Relaxed surfaces of GaTe (P-3m1)

Miller indices refer to the conventional cell with roughly a = 4.1 Å, c = 8.8 Å. A slab's termination, or an adsorbate's site, needn't be the most stable one. Unless it was free, the lattice is the bulk crystal's, which may come from another functional.

A (0001) slab (4 Ga and 4 Te atoms), relaxed in r2SCAN:
8
Lattice="4.111 0 0 -2.0555 3.5602 0 0 0 27.9181" pbc="T T F"
Te 2.055 1.187 7.223
Ga 0 0 8.456
Ga 0 0 10.876
Te 0 2.373 12.111
Te 2.055 1.187 15.807
Ga 0 0 17.042
Ga 0 0 19.462
Te 0 2.373 20.696
